Relaxed structures: P-43m Cu3NbSe4(110) on I-42d CuInSe2(110)

2 cells of Cu3NbSe4(110) on 2 of CuInSe2(110), with [1-10] along [1-10]; the film is strained by +3.3% and +2.9% in the plane and −1.8% along its normal. The learned potential PET-MAD placed the film on the substrate, for up to three pairs of terminations. DFT then relaxed up to 6 Å on each side of the interface, with the rest of the substrate held and the rest of the film rigid, and the same atoms of each slab alone.

The interface (58 Cu, 22 In, 12 Nb and 92 Se atoms), relaxed in r2SCAN+rVV10:
184
Lattice="4.7131 6.689 0 -9.4933 6.689 0 0 0 60.48" pbc="T T F"
Se -6.941 7.616 7.204
Se 0.162 7.616 7.204
Se -2.388 4.078 7.371
Se -4.778 10.767 7.371
In -9.012 6.515 8.076
In -1.908 6.515 8.076
Cu -6.826 9.763 8.093
Cu 0.277 9.763 8.093
Cu -6.184 6.815 9.313
Cu 0.919 6.815 9.313
Se -5.91 4.343 9.417
Se 1.193 4.343 9.417
In -1.187 3.265 9.518
In -3.577 9.954 9.518
Se -3.761 7.378 9.649
Se 3.342 7.378 9.649
Se -7.209 7.451 11.417
Se -0.106 7.451 11.417
In -4.744 3.377 11.54
In 2.359 3.377 11.54
Cu -2.399 6.683 11.524
Cu 4.705 6.683 11.524
Se -2.302 4.273 11.675
Se -4.692 10.962 11.675
Se -1.115 0.937 13.465
Se -3.506 7.626 13.465
Cu -1.195 3.345 13.589
In -5.942 6.689 13.589
In 1.161 6.689 13.589
Cu -3.585 10.034 13.589
Se 1.099 4.08 13.712
Se -1.291 10.769 13.712
Se -2.453 4.08 15.511
Se -4.843 10.769 15.511
In 0 0 15.634
Cu -4.747 3.344 15.634
Cu 2.357 3.344 15.634
In -2.39 6.689 15.634
Se -7.057 7.626 15.758
Se 0.046 7.626 15.758
Se -5.862 4.282 17.556
Se 1.241 4.282 17.556
In -1.195 3.345 17.68
Cu -5.942 6.689 17.68
Cu 1.161 6.689 17.68
In -3.585 10.034 17.68
Se -3.648 7.424 17.804
Se 3.455 7.424 17.804
Se -7.199 7.424 19.602
Se -0.096 7.424 19.602
Cu 0 0 19.726
In -4.747 3.344 19.726
In 2.357 3.344 19.726
Cu -2.39 6.689 19.726
Se -2.31 4.282 19.849
Se -4.701 10.971 19.849
Se -1.115 0.937 21.648
Se -3.506 7.626 21.648
Cu -1.195 3.345 21.771
In -5.942 6.689 21.771
In 1.161 6.689 21.771
Cu -3.585 10.034 21.771
Se 1.099 4.08 21.895
Se -1.291 10.769 21.895
Se -2.447 4.086 23.688
Se -4.843 10.767 23.681
Cu -4.747 3.357 23.831
Cu 2.359 3.354 23.819
In -2.401 6.696 23.82
In 4.701 6.684 23.819
Se -7.068 7.635 23.936
Se 0.035 7.632 23.946
Se -5.899 4.34 25.708
Se 1.303 4.385 25.726
In -1.081 3.388 25.816
Cu -5.958 6.771 25.896
Se 3.368 7.473 25.94
In -3.613 10.056 25.877
Cu 0.978 6.822 26.033
Se -3.659 7.446 25.975
In 0.17 9.534 27.301
Cu -4.59 13.114 27.342
In -6.973 9.899 27.719
Cu -2.275 6.766 27.807
Se -7.2 7.339 27.847
Se -2.434 4.302 27.867
Se -4.624 10.917 28.097
Se 0.001 7.221 28.155
Cu -1.179 3.934 29.782
Cu -5.907 7.282 29.776
Se -3.548 7.548 29.836
Se 1.179 4.196 29.865
Se -2.268 4.368 31.848
Nb 0.067 5.177 31.838
Se -7.006 7.711 31.844
Nb -4.661 8.508 31.806
Se -4.739 10.925 31.824
Cu -2.324 6.808 31.88
Se -0.006 7.578 31.856
Cu -7.048 10.147 31.91
Se -1.147 1.008 33.738
Se -5.895 4.357 33.738
Cu -1.074 3.479 33.783
Se 1.221 4.352 33.831
Cu -5.817 6.835 33.784
Cu 1.236 6.825 33.786
Se -3.52 7.699 33.824
Cu -3.515 10.175 33.773
Cu 0.057 0.173 35.722
Nb -2.323 1.844 35.716
Cu -4.689 3.518 35.722
Se -2.336 4.294 35.72
Nb -7.07 5.188 35.716
Se -7.083 7.638 35.72
Se 0.08 7.723 35.717
Se -4.667 11.068 35.717
Se 1.207 4.36 37.64
Se -3.54 7.704 37.64
Se -1.151 1.013 37.699
Cu -1.107 3.488 37.671
Se -5.897 4.358 37.699
Cu -5.854 6.833 37.671
Cu 1.248 6.836 37.671
Cu -3.499 10.181 37.671
Cu 2.414 3.517 39.627
Se -2.277 4.379 39.622
Nb 0.033 5.188 39.621
Cu -2.333 6.862 39.627
Se 0.02 7.638 39.625
Se -7.023 7.723 39.622
Nb -4.713 8.533 39.621
Se -4.726 10.983 39.625
Se -1.15 1.015 41.544
Se -5.896 4.36 41.544
Cu -1.109 3.492 41.576
Se 1.206 4.358 41.603
Cu -5.855 6.836 41.576
Cu 1.25 6.833 41.575
Se -3.541 7.702 41.603
Cu -3.497 10.177 41.575
Cu 0.057 0.173 43.531
Nb -2.323 1.844 43.525
Cu -4.689 3.518 43.531
Se -2.336 4.294 43.529
Nb -7.07 5.188 43.525
Se -7.083 7.638 43.529
Se 0.08 7.723 43.526
Se -4.667 11.068 43.526
Se 1.207 4.36 45.449
Se -3.54 7.704 45.449
Se -1.151 1.013 45.508
Cu -1.107 3.488 45.48
Se -5.897 4.358 45.508
Cu -5.854 6.833 45.48
Cu 1.248 6.836 45.48
Cu -3.499 10.181 45.48
Cu 2.414 3.517 47.435
Se -2.277 4.379 47.431
Nb 0.033 5.188 47.43
Cu -2.333 6.862 47.435
Se 0.02 7.638 47.434
Se -7.023 7.723 47.431
Nb -4.713 8.533 47.43
Se -4.726 10.983 47.434
Se -1.133 1.056 49.348
Se -5.879 4.4 49.348
Cu 1.311 6.825 49.344
Cu -3.436 10.169 49.344
Cu -1.135 3.526 49.407
Se 1.211 4.357 49.409
Cu -5.881 6.871 49.407
Se -3.536 7.701 49.409
Se 0.041 7.683 51.232
Se -4.705 11.027 51.232
Cu 0.046 0.133 51.293
Cu -4.7 3.477 51.293
Nb -2.309 1.838 51.35
Se -2.375 4.242 51.364
Nb -7.055 5.183 51.35
Se -7.122 7.587 51.364
Cu 1.395 6.633 52.805
Cu -3.352 9.978 52.805
Se 3.504 7.437 53.286
Se -1.243 10.782 53.286

The strained slab of P-43m Cu3NbSe4(110) alone (36 Cu, 12 Nb and 48 Se atoms), relaxed in r2SCAN+rVV10:
96
Lattice="4.7131 6.689 0 -9.4933 6.689 0 0 0 38.4" pbc="T T F"
Se 1.156 4.133 7.489
Se -3.591 7.477 7.489
Cu -0.989 3.378 7.898
Cu -5.735 6.722 7.898
Nb 0.044 5.188 9.431
Se -0.037 7.598 9.411
Nb -4.702 8.532 9.431
Se -4.784 10.943 9.411
Cu 2.389 3.474 9.493
Se -2.324 4.343 9.533
Cu -2.358 6.819 9.493
Se -7.07 7.687 9.533
Se -1.161 1.026 11.366
Cu -1.066 3.504 11.426
Se -5.907 4.37 11.366
Se 1.213 4.4 11.443
Cu -5.813 6.848 11.426
Cu 1.201 6.874 11.368
Se -3.534 7.745 11.443
Cu -3.545 10.219 11.368
Cu 0.043 0.186 13.348
Nb -2.338 1.857 13.342
Cu -4.704 3.53 13.348
Se -2.351 4.307 13.346
Nb -7.085 5.201 13.342
Se -7.098 7.651 13.346
Se 0.065 7.736 13.343
Se -4.682 11.081 13.343
Se -1.165 1.026 15.325
Cu -1.122 3.501 15.297
Se -5.912 4.371 15.325
Se 1.192 4.373 15.266
Cu -5.869 6.846 15.297
Cu 1.233 6.849 15.297
Se -3.555 7.717 15.266
Cu -3.514 10.194 15.297
Se -2.292 4.392 17.248
Nb 0.018 5.201 17.247
Se -7.038 7.736 17.248
Nb -4.728 8.546 17.247
Cu 2.399 3.53 17.253
Cu -2.348 6.875 17.253
Se 0.005 7.651 17.251
Se -4.741 10.996 17.251
Se -1.165 1.028 19.17
Cu -1.124 3.505 19.202
Se -5.911 4.373 19.17
Se 1.191 4.371 19.229
Cu -5.87 6.849 19.202
Cu 1.234 6.846 19.201
Se -3.555 7.715 19.229
Cu -3.512 10.19 19.201
Cu 0.043 0.186 21.157
Nb -2.338 1.857 21.151
Cu -4.704 3.53 21.157
Se -2.351 4.307 21.155
Nb -7.085 5.201 21.151
Se -7.098 7.651 21.155
Se 0.065 7.736 21.152
Se -4.682 11.081 21.152
Se -1.165 1.026 23.134
Cu -1.122 3.501 23.106
Se -5.912 4.371 23.134
Se 1.192 4.373 23.075
Cu -5.869 6.846 23.106
Cu 1.233 6.849 23.106
Se -3.555 7.717 23.075
Cu -3.514 10.194 23.106
Cu 2.399 3.53 25.061
Se -2.292 4.392 25.057
Nb 0.018 5.201 25.056
Cu -2.348 6.875 25.061
Se -7.038 7.736 25.057
Se 0.005 7.651 25.06
Nb -4.728 8.546 25.056
Se -4.741 10.996 25.06
Se -1.148 1.069 26.975
Cu -1.15 3.539 27.033
Se -5.894 4.413 26.975
Se 1.196 4.37 27.035
Cu 1.296 6.838 26.97
Cu -5.896 6.884 27.033
Se -3.551 7.714 27.035
Cu -3.451 10.182 26.97
Cu 0.031 0.146 28.919
Cu -4.715 3.49 28.919
Se 0.026 7.696 28.858
Se -4.72 11.04 28.858
Nb -2.324 1.851 28.976
Se -2.39 4.255 28.99
Nb -7.07 5.196 28.976
Se -7.137 7.6 28.99
Cu 1.38 6.646 30.431
Cu -3.367 9.991 30.431
Se 3.489 7.45 30.912
Se -1.258 10.795 30.912
